Relaxed structures from a DFT study of a free-standing (111) film of 5 cation layers cut from polar orthorhombic (Pca21) HfO2; polar axis c, with 4 × (O replaced by 2 F) on each face per 45 Å² cell

They can include metastable forms, forms that only their symmetry keeps from distorting, and reference structures, such as a clean host or a free molecule. Many lattices were held, and may come from another functional. Learned potentials proposed many of the starting structures, and made any amorphous part.

A film (16 F, 20 Hf and 32 O atoms), relaxed in r2SCAN+rVV10:
68
Lattice="7.1084 0 0 3.5377 6.319 0 0 0 31.3" pbc="T T F"
F 3.497 4.55 7.007
F 5.918 1.721 7.782
F 8.211 3.104 8.252
F 5.738 4.453 8.417
O 8.824 5.618 8.797
F 0.756 0.252 8.88
O 3.642 2.488 8.866
Hf 3.51 4.554 8.876
Hf 5.16 1.258 9.46
Hf 1.912 1.766 9.64
Hf 7.332 4.565 9.658
O 3.341 0.233 10.113
F 6.769 2.502 10.109
O 9.127 3.672 10.455
F 4.818 4.611 10.612
F 6.276 0.13 10.929
O 4.535 2.061 11.481
O 1.555 1.37 11.599
O 7.129 4.551 11.773
Hf 3.47 0.457 12.391
Hf 5.291 3.64 12.549
Hf 8.772 3.338 12.619
O 3.333 4.469 12.728
Hf 7.162 0.218 12.808
O 6.888 2.269 13.196
O 5.448 5.699 13.294
O 5.136 0.098 13.402
O 2.854 1.988 13.683
O 8.155 4.018 14.476
O 5.092 3.441 14.564
O 7.193 0.226 14.888
Hf 6.981 2.441 15.375
O 3.342 0.093 15.514
Hf 8.848 5.677 15.508
Hf 5.201 5.315 15.595
Hf 3.528 2.214 15.672
O 5.383 1.417 16.15
O 3.297 4.254 16.199
O 1.562 2.015 16.342
O 6.433 3.981 16.656
O 8.578 5.554 17.533
O 4.713 5.938 17.492
O 3.595 2.096 17.825
Hf 1.734 1.379 18.443
O 6.873 2.019 18.441
Hf 3.391 4.459 18.371
Hf 5.179 0.978 18.643
Hf 6.978 4.228 18.609
O 8.835 3.461 18.865
O 5.026 3.854 19.366
O 6.776 6.158 19.375
O 10.043 5.948 19.696
F 1.813 1.603 20.511
O 4.628 1.557 20.476
F 7.082 3.659 20.701
Hf 5.077 3.275 21.524
Hf 3.283 0.365 21.551
O 5.172 5.407 21.614
O 3.121 3.787 21.759
F 6.871 1.657 21.905
Hf 10.294 5.889 21.855
O 8.253 5.395 22.072
Hf 8.349 3.28 22.503
F 4.433 1.747 22.816
F 2.061 1.402 22.901
F 6.364 3.65 23.11
F 10.466 6.002 23.743
F 8.724 3.627 24.293

A film (16 F, 20 Hf and 32 O atoms), relaxed in r2SCAN+rVV10:
68
Lattice="7.1084 0 0 3.5377 6.319 0 0 0 31.8" pbc="T T F"
F 3.498 4.566 7.003
F 5.916 1.737 7.778
F 8.21 3.12 8.249
F 5.734 4.469 8.417
O 8.824 5.634 8.793
F 0.751 0.268 8.882
O 3.64 2.503 8.864
Hf 3.509 4.568 8.873
Hf 5.159 1.274 9.457
Hf 1.91 1.781 9.638
Hf 7.332 4.58 9.653
O 3.339 0.249 10.108
F 6.767 2.518 10.106
O 9.125 3.687 10.454
F 4.809 4.629 10.613
F 6.265 0.146 10.932
O 4.533 2.079 11.476
O 1.55 1.383 11.595
O 7.125 4.568 11.766
Hf 3.467 0.47 12.381
Hf 5.289 3.657 12.546
Hf 8.765 3.354 12.617
O 3.329 4.485 12.736
Hf 7.16 0.238 12.811
O 6.885 2.288 13.196
O 5.449 5.714 13.294
O 5.129 0.118 13.402
O 2.852 2.003 13.669
O 8.139 4.039 14.471
O 5.097 3.45 14.564
O 7.191 0.25 14.883
Hf 6.971 2.471 15.392
O 3.341 0.116 15.529
Hf 8.854 5.686 15.502
Hf 3.541 2.235 15.642
Hf 5.203 5.334 15.597
O 5.381 1.418 16.161
O 3.296 4.268 16.171
O 1.573 2.05 16.316
O 6.418 4.01 16.678
O 8.59 5.526 17.526
O 4.652 5.978 17.462
O 3.617 2.184 17.792
Hf 3.404 4.43 18.344
Hf 1.733 1.403 18.386
O 6.853 2.056 18.403
Hf 5.156 1.003 18.592
Hf 7.024 4.253 18.657
O 8.871 3.426 18.922
O 6.811 6.248 19.316
O 5.071 4.024 19.394
O 9.973 5.955 19.647
F 1.394 1.202 20.406
O 4.546 1.746 20.382
F 7.146 3.666 20.708
Hf 3.28 0.594 21.51
Hf 5.224 3.35 21.543
O 3.219 3.941 21.593
Hf 3.382 6.03 21.603
O 5.322 5.47 21.793
F 6.503 1.612 21.985
O 8.268 5.675 21.982
F 1.876 1.817 22.668
F 4.269 1.973 22.841
Hf 8.724 3.876 22.946
F 6.671 3.71 23.136
F 10.115 5.429 23.559
F 8.859 3.576 24.797

A film (16 F, 20 Hf and 32 O atoms), relaxed in r2SCAN+rVV10:
68
Lattice="7.1084 0 0 3.5377 6.319 0 0 0 31.5" pbc="T T F"
F 3.499 4.572 6.988
F 5.728 1.645 7.875
F 8.506 3.311 8.459
F 5.745 4.534 8.451
Hf 3.496 4.541 8.846
F 0.79 0.229 8.947
O 8.861 5.612 9.129
O 3.609 2.535 9.185
Hf 5.226 1.333 9.693
Hf 7.213 4.55 9.829
Hf 1.798 1.733 9.851
O 6.891 2.521 10.132
O 3.29 0.252 10.339
F 4.88 4.577 10.697
F 9.171 3.707 10.768
F 6.328 0.17 11.169
O 4.558 2.07 11.739
O 1.584 1.448 11.838
O 7.167 4.563 11.981
Hf 3.478 0.469 12.572
Hf 5.317 3.659 12.738
Hf 8.772 3.359 12.942
O 3.35 4.476 12.905
Hf 7.16 0.241 13.033
O 6.896 2.284 13.452
O 5.451 5.724 13.488
O 5.135 0.083 13.628
O 2.851 1.994 13.933
O 8.158 4.023 14.747
O 5.097 3.46 14.773
O 7.191 0.232 15.121
Hf 6.966 2.444 15.623
Hf 8.85 5.701 15.748
O 3.34 0.096 15.751
Hf 5.199 5.322 15.817
Hf 3.521 2.224 15.904
O 5.373 1.426 16.387
O 3.295 4.261 16.427
O 1.558 2.022 16.577
O 6.414 3.985 16.892
O 4.706 5.943 17.72
O 8.575 5.561 17.767
O 3.591 2.103 18.06
Hf 3.388 4.464 18.6
Hf 1.729 1.383 18.673
O 6.867 2.025 18.669
Hf 6.972 4.235 18.84
Hf 5.174 0.984 18.88
O 8.829 3.467 19.095
O 5.021 3.859 19.599
O 6.77 6.164 19.607
O 10.041 5.954 19.927
F 1.811 1.612 20.743
O 4.624 1.561 20.709
F 7.078 3.662 20.929
Hf 3.279 0.369 21.784
Hf 5.073 3.281 21.754
O 5.168 5.412 21.845
O 3.117 3.792 21.986
F 6.869 1.66 22.133
Hf 10.289 5.893 22.085
O 8.249 5.398 22.299
Hf 8.347 3.281 22.725
F 4.43 1.752 23.044
F 2.059 1.405 23.136
F 6.363 3.654 23.336
F 10.46 6.009 23.973
F 8.726 3.636 24.512

A film (16 F, 20 Hf and 32 O atoms), relaxed in r2SCAN+rVV10:
68
Lattice="7.1084 0 0 3.5377 6.319 0 0 0 31.8" pbc="T T F"
F 3.497 4.576 7.015
F 5.907 1.741 7.787
F 8.2 3.125 8.259
F 5.723 4.472 8.438
O 8.819 5.638 8.804
F 0.742 0.276 8.889
O 3.633 2.51 8.869
Hf 3.504 4.575 8.885
Hf 5.151 1.28 9.466
Hf 1.905 1.786 9.642
Hf 7.327 4.587 9.666
O 3.332 0.256 10.11
F 6.755 2.525 10.12
O 9.116 3.688 10.467
F 4.785 4.643 10.635
F 6.249 0.154 10.942
O 4.511 2.087 11.488
O 1.547 1.378 11.598
O 7.117 4.584 11.774
Hf 3.452 0.478 12.39
Hf 8.754 3.351 12.625
Hf 5.282 3.654 12.564
Hf 7.161 0.253 12.813
O 3.311 4.495 12.771
O 6.881 2.297 13.185
O 5.441 5.711 13.314
O 5.12 0.133 13.408
O 2.821 2.001 13.691
O 8.094 4.044 14.471
O 5.097 3.408 14.569
O 7.185 0.305 14.876
Hf 6.967 2.486 15.433
Hf 8.862 5.676 15.45
O 3.345 0.129 15.555
Hf 5.192 5.347 15.594
Hf 3.525 2.242 15.676
O 3.303 4.295 16.078
O 5.376 1.38 16.246
O 1.574 2.133 16.374
O 6.341 4.024 16.681
O 4.545 6.045 17.412
O 8.657 5.381 17.485
O 3.628 2.343 17.821
Hf 3.381 4.482 18.281
Hf 5.167 0.953 18.428
O 6.832 2.151 18.42
Hf 1.747 1.375 18.502
Hf 7.027 4.293 18.671
O 3.278 0.019 18.883
O 8.935 3.448 19.248
O 5.016 4.203 19.423
O 9.98 6.061 19.576
F 4.643 1.841 20.232
O 1.406 1.246 20.543
O 7.037 3.997 20.703
Hf 5.193 3.468 21.393
Hf 8.618 3.085 21.465
O 3.242 4.123 21.509
F 8.473 6.134 21.548
Hf 3.563 6.241 21.574
F 6.666 2.017 22.045
O 5.373 5.375 22.222
F 4.344 1.985 22.74
Hf 3.481 0.046 22.925
F 1.983 1.595 22.952
F 7.798 4.306 23.053
F 10.075 6.22 23.416
F 7.081 6.293 24.785
